Relaxed structures: P63mc CuI(10-10) on P42/mnm SnO2(110)

3 cells of CuI(10-10) on 4 of SnO2(110), with [0001] along [1-10]; the film is strained by +1.4% and −3.5% in the plane and +1.1% along its normal. The learned potential PET-MAD placed the film on the substrate, for up to three pairs of terminations. DFT then relaxed up to 6 Å on each side of the interface, with the rest of the substrate held and the rest of the film rigid, and the same atoms of each slab alone.

The interface (30 Cu, 30 I, 96 O and 48 Sn atoms), relaxed in r2SCAN+rVV10:
204
Lattice="0 6.7203 0 -12.8193 0 0 0 0 51.2" pbc="T T F"
O -9.616 0 6.835
O -6.411 0 6.835
O -3.206 0 6.835
O -0.001 0 6.835
O -11.217 2.111 8.008
O -8.012 2.111 8.008
O -4.807 2.111 8.008
O -1.602 2.111 8.008
O -11.218 4.6 8.006
O -8.013 4.6 8.006
O -4.808 4.6 8.006
O -1.603 4.6 8.006
Sn -11.217 6.716 8.001
Sn -8.012 6.716 8.001
Sn -4.808 6.716 8.001
Sn -1.603 6.716 8.001
Sn -9.616 3.356 8.271
Sn -6.411 3.356 8.271
Sn -3.206 3.356 8.271
Sn -0.001 3.356 8.271
O -12.818 6.716 9.448
O -9.613 6.716 9.448
O -6.408 6.716 9.448
O -3.203 6.716 9.448
O -9.615 3.359 10.264
O -6.41 3.359 10.264
O -3.205 3.359 10.264
O 0 3.359 10.264
O -11.217 1.313 11.541
O -8.012 1.313 11.541
O -4.807 1.313 11.541
O -1.602 1.313 11.541
O -11.217 5.403 11.543
O -8.012 5.403 11.543
O -4.807 5.403 11.543
O -1.603 5.403 11.543
Sn -9.615 6.718 11.495
Sn -6.41 6.718 11.495
Sn -3.205 6.718 11.495
Sn 0 6.718 11.495
Sn -11.217 3.358 11.584
Sn -8.012 3.358 11.584
Sn -4.808 3.358 11.584
Sn -1.603 3.358 11.584
O -9.614 3.36 12.84
O -6.41 3.36 12.84
O -3.205 3.36 12.84
O 0 3.36 12.84
O -9.614 0 13.588
O -6.41 0 13.588
O -3.205 0 13.588
O 0 0 13.588
Sn -11.217 0 14.895
Sn -8.012 0 14.895
Sn -4.807 0 14.895
Sn -1.602 0 14.895
O -11.217 2.054 14.895
O -8.012 2.054 14.895
O -4.807 2.054 14.895
O -1.602 2.054 14.895
Sn -9.614 3.36 14.895
Sn -6.41 3.36 14.895
Sn -3.205 3.36 14.895
Sn 0 3.36 14.895
O -11.217 4.666 14.895
O -8.012 4.666 14.895
O -4.807 4.666 14.895
O -1.602 4.666 14.895
O -9.614 0 16.201
O -6.41 0 16.201
O -3.205 0 16.201
O 0 0 16.201
O -9.614 3.36 16.948
O -6.41 3.36 16.948
O -3.205 3.36 16.948
O 0 3.36 16.948
Sn -9.614 0 18.255
Sn -6.41 0 18.255
Sn -3.205 0 18.255
Sn 0 0 18.255
O -11.217 1.306 18.255
O -8.012 1.306 18.255
O -4.807 1.306 18.255
O -1.602 1.306 18.255
Sn -11.217 3.36 18.255
Sn -8.012 3.36 18.255
Sn -4.807 3.36 18.255
Sn -1.602 3.36 18.255
O -11.217 5.414 18.255
O -8.012 5.414 18.255
O -4.807 5.414 18.255
O -1.602 5.414 18.255
O -9.614 3.36 19.561
O -6.41 3.36 19.561
O -3.205 3.36 19.561
O 0 3.36 19.561
O -9.614 0 20.309
O -6.41 0 20.309
O -3.205 0 20.309
O 0 0 20.309
Sn -4.818 0 21.568
Sn -1.591 0 21.569
O -11.213 2.047 21.634
O -8.016 2.047 21.633
O -4.814 2.049 21.613
O -1.595 2.049 21.613
Sn -12.816 3.361 21.635
Sn -6.412 3.361 21.633
Sn -3.204 3.364 21.602
O -11.211 4.671 21.625
O -8.017 4.671 21.624
O -4.816 4.673 21.601
O -1.593 4.673 21.601
Sn -11.21 6.719 21.603
Sn -8.019 6.719 21.602
Sn -9.614 3.36 21.657
O -3.204 6.708 22.847
O -12.813 6.713 22.917
O -6.415 6.713 22.913
O -9.614 6.715 22.956
O -3.203 3.386 23.62
O -12.81 3.376 23.694
O -9.613 3.368 23.732
O -6.417 3.376 23.692
Sn -3.204 0.009 24.82
Sn -6.388 0.004 24.93
Sn -0.02 0.003 24.936
O -4.782 1.281 24.963
O -1.627 1.28 24.969
Sn -4.776 3.37 25.005
Sn -1.632 3.37 25.009
O -4.777 5.456 25.021
O -1.632 5.456 25.025
Sn -9.613 6.713 24.994
O -11.238 1.276 25.13
O -7.987 1.276 25.127
Sn -11.241 3.362 25.104
Sn -7.984 3.362 25.104
O -11.244 5.446 25.143
O -7.98 5.446 25.141
O -3.206 3.33 26.235
O -6.321 3.343 26.315
O -0.084 3.345 26.317
O -9.611 3.376 26.336
I -9.594 0.175 28.085
I -5.415 0.188 28.073
I -0.947 0.186 28.07
Cu -5.493 2.808 28.075
Cu -0.884 2.808 28.084
Cu -9.598 2.788 28.191
Cu -3.18 6.068 29.242
I -3.185 3.492 29.271
Cu -11.698 6.12 29.381
Cu -7.485 6.121 29.38
I -11.675 3.561 29.484
I -7.518 3.561 29.482
I -3.179 0.181 31.742
Cu -3.178 2.788 31.737
I -11.72 0.186 31.837
I -7.458 0.186 31.836
Cu -11.725 2.74 31.896
Cu -7.451 2.741 31.893
I -9.589 3.554 33.05
I -5.316 3.554 33.05
I -1.042 3.554 33.05
Cu -9.589 6.116 33.052
Cu -5.316 6.116 33.052
Cu -1.043 6.116 33.052
I -9.589 0.194 35.515
I -5.316 0.194 35.515
I -1.043 0.194 35.515
Cu -9.588 2.756 35.513
Cu -5.315 2.756 35.513
Cu -1.042 2.756 35.513
I -11.725 3.554 36.74
I -7.452 3.554 36.74
I -3.179 3.554 36.74
Cu -11.726 6.116 36.742
Cu -7.452 6.116 36.742
Cu -3.179 6.116 36.742
I -11.726 0.194 39.205
I -7.453 0.194 39.205
I -3.18 0.194 39.205
Cu -11.725 2.756 39.203
Cu -7.452 2.756 39.203
Cu -3.179 2.756 39.203
I -9.591 3.637 40.347
I -5.318 3.637 40.347
I -1.045 3.637 40.347
Cu -9.505 6.21 40.672
Cu -5.232 6.21 40.672
Cu -0.959 6.21 40.672
I -10.176 0.583 42.875
I -5.903 0.583 42.875
I -1.63 0.583 42.875
Cu -9.628 3.573 42.905
Cu -5.354 3.573 42.905
Cu -1.081 3.573 42.905
Cu -12.413 5.823 42.93
Cu -8.139 5.823 42.93
Cu -3.866 5.823 42.93
I -11.782 3.806 44.307
I -7.509 3.806 44.307
I -3.236 3.806 44.307

The strained slab of P63mc CuI(10-10) alone (30 Cu and 30 I atoms), relaxed in r2SCAN+rVV10:
60
Lattice="0 6.7203 0 -12.8193 0 0 0 0 30.24" pbc="T T F"
I -9.602 0.44 7.076
I -1.052 0.448 7.074
I -5.326 0.454 7.067
I -11.743 4.061 8.236
I -7.466 4.064 8.228
I -3.198 4.067 8.232
Cu -3.194 1.247 8.375
Cu -11.739 1.264 8.376
Cu -7.465 1.252 8.372
Cu -9.601 2.62 8.439
Cu -5.33 2.616 8.475
Cu -1.066 2.618 8.463
Cu -7.435 2.759 10.447
Cu -3.169 2.758 10.448
Cu -11.716 2.76 10.459
I -11.72 0.206 10.813
I -7.448 0.206 10.812
I -3.175 0.207 10.817
I -9.583 3.514 11.928
I -5.31 3.514 11.928
I -1.036 3.514 11.928
Cu -9.583 6.076 11.93
Cu -5.31 6.076 11.93
Cu -1.037 6.076 11.93
I -9.583 0.154 14.393
I -5.31 0.154 14.393
I -1.037 0.154 14.393
Cu -9.582 2.716 14.391
Cu -5.309 2.716 14.391
Cu -1.036 2.716 14.391
I -11.719 3.514 15.618
I -7.446 3.514 15.618
I -3.173 3.514 15.618
Cu -11.72 6.076 15.62
Cu -7.447 6.076 15.62
Cu -3.173 6.076 15.62
I -11.72 0.154 18.083
I -7.447 0.154 18.083
I -3.174 0.154 18.083
Cu -11.719 2.716 18.081
Cu -7.446 2.716 18.081
Cu -3.173 2.716 18.081
I -9.585 3.597 19.226
I -5.312 3.597 19.226
I -1.039 3.597 19.226
Cu -9.499 6.171 19.55
Cu -5.226 6.171 19.55
Cu -0.953 6.171 19.55
I -10.17 0.543 21.753
I -5.897 0.543 21.753
I -1.624 0.543 21.753
Cu -9.622 3.534 21.783
Cu -5.348 3.534 21.783
Cu -1.075 3.534 21.783
Cu -12.407 5.784 21.809
Cu -8.133 5.784 21.809
Cu -3.86 5.784 21.809
I -11.776 3.767 23.185
I -7.503 3.767 23.185
I -3.23 3.767 23.185
